Relaxed structures from a DFT study of C on Si's site next to interstitial C in Si (Fd-3m)

They can include metastable forms, forms that only their symmetry keeps from distorting, and reference structures, such as a clean host or a free molecule. Many lattices were held, and may come from another functional. Learned potentials proposed many of the starting structures, and made any amorphous part.

A supercell with the defect (2 C and 215 Si atoms, charge -1, net moment 1 μB), relaxed in HSE06:
217
Lattice="16.3327 0 0 0 0 16.3327 0 -16.3327 0" pbc="T T T"
Si 11.743 -15.812 0.565
Si 14.13 -1.869 0.565
Si 0.634 -15.672 0.683
Si 6.137 -15.655 0.685
Si 8.928 -13.01 0.688
Si 14.272 -12.976 0.683
Si 3.391 -12.939 0.687
Si 0.673 -10.219 0.686
Si 6.142 -10.225 0.687
Si 11.573 -10.22 0.685
Si 3.386 -7.468 0.687
Si 8.855 -7.474 0.686
Si 14.289 -7.474 0.686
Si 6.136 -4.755 0.685
Si 0.601 -4.683 0.689
Si 11.59 -4.717 0.683
Si 3.391 -2.038 0.686
Si 8.894 -2.021 0.683
C 12.947 -0.664 1.318
Si 10.352 -14.431 1.998
Si 4.765 -14.295 2.041
Si 7.53 -11.613 2.028
Si 12.93 -11.592 2.043
Si 4.763 -8.847 2.041
Si 10.212 -8.848 2.041
Si 15.648 -8.846 2.041
Si 1.997 -6.08 2.028
Si 12.931 -6.101 2.042
Si 4.763 -3.398 2.041
Si 15.512 -3.259 1.998
Si 2.018 -0.681 2.043
Si 7.509 -0.68 2.042
Si 15.509 -14.434 2.071
Si 1.997 -11.613 2.053
Si 7.527 -6.083 2.052
Si 10.344 -3.267 2.07
C 12.927 -0.684 2.755
Si 3.393 -15.655 3.397
Si 8.895 -15.666 3.397
Si 0.598 -13.012 3.39
Si 11.585 -12.975 3.4
Si 6.137 -12.937 3.397
Si 3.385 -10.225 3.395
Si 8.854 -10.22 3.397
Si 14.288 -10.217 3.397
Si 0.674 -7.473 3.397
Si 6.141 -7.47 3.395
Si 11.573 -7.476 3.397
Si 3.39 -4.756 3.397
Si 8.925 -4.686 3.389
Si 14.277 -4.717 3.398
Si 0.635 -2.026 3.399
Si 6.134 -2.038 3.396
Si 14.144 -15.797 3.535
Si 11.707 -1.905 3.535
Si 7.511 -14.3 4.746
Si 10.217 -11.592 4.747
Si 15.644 -6.1 4.746
Si 2.018 -3.394 4.746
Si 2.026 -14.299 4.76
Si 12.916 -14.284 4.838
Si 4.767 -11.572 4.753
Si 15.645 -11.585 4.759
Si 7.488 -8.851 4.753
Si 2.039 -8.844 4.753
Si 12.93 -8.847 4.754
Si 4.76 -6.123 4.753
Si 10.215 -6.111 4.76
Si 7.501 -3.395 4.759
Si 12.945 -3.411 4.839
Si 4.764 -0.68 4.754
Si 10.201 -0.666 4.837
Si 15.658 -0.695 4.838
Si 6.135 -15.653 6.109
Si 3.398 -12.932 6.11
Si 8.848 -12.931 6.124
Si 0.679 -10.213 6.11
Si 6.123 -10.206 6.118
Si 11.57 -10.217 6.11
Si 3.405 -7.488 6.118
Si 8.848 -7.482 6.11
Si 14.29 -7.476 6.11
Si 0.679 -4.762 6.124
Si 6.129 -4.763 6.11
Si 3.393 -2.04 6.11
Si 0.69 -15.649 6.151
Si 11.55 -15.633 6.189
Si 14.294 -12.92 6.152
Si 11.566 -4.775 6.153
Si 14.31 -2.061 6.189
Si 8.837 -2.045 6.152
Si 4.767 -14.292 7.468
Si 10.19 -14.273 7.523
Si 15.658 -14.285 7.501
Si 2.044 -11.567 7.477
Si 7.483 -11.567 7.479
Si 12.927 -11.559 7.495
Si 10.209 -8.851 7.469
Si 4.764 -8.848 7.484
Si 15.651 -8.844 7.468
Si 2.043 -6.127 7.479
Si 7.483 -6.128 7.477
Si 12.933 -6.136 7.496
Si 4.76 -3.402 7.469
Si 10.202 -3.409 7.501
Si 15.67 -3.421 7.523
Si 2.052 -0.683 7.495
Si 7.475 -0.677 7.495
Si 12.93 -0.681 7.511
Si 3.415 -15.652 8.841
Si 6.119 -12.93 8.839
Si 3.402 -10.209 8.845
Si 8.846 -10.203 8.839
Si 14.292 -10.197 8.842
Si 0.681 -7.492 8.838
Si 6.125 -7.486 8.846
Si 11.568 -7.498 8.842
Si 3.408 -4.764 8.839
Si 6.113 -2.042 8.843
Si 8.829 -15.649 8.863
Si 14.296 -15.648 8.858
Si 0.689 -12.922 8.85
Si 11.566 -12.913 8.862
Si 8.838 -4.773 8.851
Si 14.294 -4.781 8.863
Si 0.698 -2.045 8.863
Si 11.565 -2.046 8.859
Si 2.057 -14.286 10.201
Si 7.468 -14.287 10.215
Si 12.931 -14.283 10.21
Si 4.763 -11.57 10.208
Si 10.204 -11.552 10.216
Si 15.657 -11.555 10.202
Si 2.041 -8.848 10.208
Si 7.487 -8.846 10.208
Si 12.93 -8.847 10.206
Si 4.765 -6.124 10.208
Si 10.204 -6.139 10.202
Si 15.657 -6.142 10.215
Si 2.059 -3.407 10.216
Si 7.472 -3.407 10.203
Si 12.93 -3.411 10.211
Si 4.763 -0.68 10.206
Si 10.2 -0.681 10.211
Si 15.661 -0.68 10.21
Si 6.11 -15.652 11.574
Si 0.696 -15.647 11.556
Si 11.566 -15.65 11.562
Si 3.407 -12.929 11.578
Si 8.837 -12.921 11.565
Si 14.295 -12.915 11.557
Si 0.681 -10.204 11.577
Si 6.125 -10.209 11.569
Si 11.569 -10.192 11.574
Si 3.402 -7.486 11.57
Si 8.846 -7.49 11.578
Si 14.292 -7.501 11.573
Si 0.69 -4.773 11.564
Si 6.121 -4.764 11.577
Si 11.564 -4.778 11.558
Si 3.418 -2.041 11.574
Si 8.832 -2.046 11.558
Si 14.293 -2.044 11.562
Si 4.758 -14.292 12.948
Si 10.2 -14.285 12.912
Si 15.665 -14.278 12.901
Si 2.042 -11.569 12.937
Si 7.483 -11.566 12.939
Si 12.932 -11.556 12.918
Si 15.651 -8.853 12.948
Si 4.764 -8.848 12.933
Si 10.209 -8.841 12.948
Si 2.044 -6.127 12.939
Si 7.486 -6.125 12.937
Si 12.928 -6.137 12.918
Si 4.77 -3.401 12.948
Si 10.196 -3.414 12.904
Si 15.659 -3.411 12.911
Si 2.054 -0.679 12.918
Si 7.474 -0.682 12.919
Si 12.93 -0.681 12.913
Si 14.309 -15.635 14.245
Si 11.553 -2.058 14.25
Si 3.392 -15.654 14.308
Si 8.838 -15.652 14.261
Si 0.677 -12.933 14.294
Si 6.129 -12.933 14.305
Si 11.567 -12.919 14.258
Si 3.403 -10.207 14.298
Si 8.849 -10.212 14.304
Si 14.289 -10.218 14.308
Si 0.678 -7.482 14.305
Si 6.123 -7.487 14.297
Si 11.572 -7.475 14.307
Si 3.399 -4.761 14.304
Si 8.85 -4.76 14.294
Si 14.293 -4.773 14.26
Si 0.691 -2.044 14.258
Si 6.136 -2.039 14.308
Si 12.934 -14.283 15.59
Si 12.932 -3.405 15.598
Si 10.207 -0.679 15.598
Si 15.66 -0.677 15.591
Si 2.016 -14.301 15.672
Si 7.502 -14.301 15.653
Si 4.76 -11.573 15.662
Si 10.218 -11.584 15.652
Si 15.643 -11.594 15.672
Si 2.039 -8.85 15.662
Si 7.489 -8.843 15.662
Si 12.93 -8.847 15.664
Si 4.767 -6.122 15.662
Si 10.218 -6.099 15.671
Si 15.643 -6.109 15.653
Si 2.026 -3.393 15.652
Si 7.513 -3.392 15.672
Si 4.764 -0.68 15.664
